Relaxed surfaces of Zr3N2 (R-3c)

Miller indices refer to the conventional cell with roughly a = 5.7 Å, c = 15.7 Å. A slab's termination, or an adsorbate's site, needn't be the most stable one. Unless it was free, the lattice is the bulk crystal's, which may come from another functional.

A (01-12) slab (8 N and 12 Zr atoms), relaxed in r2SCAN:
20
Lattice="5.6464 0 0 0 6.1691 0 0 0 21.8517" pbc="T T F"
Zr 3.868 1.597 7.67
Zr 4.601 4.682 7.67
N 0.027 2.636 8.049
N 2.796 5.721 8.049
Zr 0.969 0.738 8.783
Zr 1.854 3.822 8.783
N 2.829 1.92 9.54
N 5.64 5.004 9.54
Zr 4.731 3.004 10.262
Zr 3.738 6.089 10.262
Zr 1.908 2.083 11.59
Zr 0.915 5.167 11.59
N 2.817 0.083 12.312
N 0.006 3.167 12.312
Zr 4.677 1.265 13.069
Zr 3.792 4.349 13.069
N 2.85 2.451 13.802
N 5.619 5.535 13.802
Zr 1.778 0.405 14.182
Zr 1.045 3.489 14.182

A (01-12) slab with H added as an adsorbate (1 H, 8 N and 12 Zr atoms), relaxed in r2SCAN with the first 10 atoms held:
21
Lattice="5.6464 0 0 0 6.1691 0 0 0 21.8517" pbc="T T F"
Zr 3.868 1.597 6.42
Zr 4.601 4.682 6.42
N 0.027 2.636 6.799
N 2.796 5.721 6.799
Zr 0.969 0.738 7.533
Zr 1.854 3.822 7.533
N 2.829 1.92 8.29
N 5.64 5.004 8.29
Zr 4.731 3.004 9.012
Zr 3.738 6.089 9.012
Zr 1.908 2.093 10.34
Zr 0.912 5.182 10.344
N 2.822 0.097 11.059
N 5.641 3.164 11.059
Zr 4.649 1.271 11.844
Zr 3.776 4.355 11.822
N 5.628 5.526 12.529
N 2.838 2.46 12.567
Zr 1.771 0.454 12.923
Zr 1.008 3.544 12.926
H 0.231 1.776 13.61

A (01-12) slab with N added as an adsorbate (9 N and 12 Zr atoms), relaxed in r2SCAN with the first 10 atoms held:
21
Lattice="5.6464 0 0 0 6.1691 0 0 0 21.8517" pbc="T T F"
Zr 3.868 1.597 6.42
Zr 4.601 4.682 6.42
N 0.027 2.636 6.799
N 2.796 5.721 6.799
Zr 0.969 0.738 7.533
Zr 1.854 3.822 7.533
N 2.829 1.92 8.29
N 5.64 5.004 8.29
Zr 4.731 3.004 9.012
Zr 3.738 6.089 9.012
Zr 1.9 2.05 10.34
Zr 0.896 5.191 10.332
N 2.806 0.058 11.099
N 0.02 3.139 11.053
Zr 3.811 4.384 11.772
Zr 4.629 1.306 11.957
N 5.615 5.483 12.423
N 2.78 2.497 12.48
Zr 1.652 0.522 13.033
Zr 0.986 3.511 12.993
N 0.168 1.833 13.669
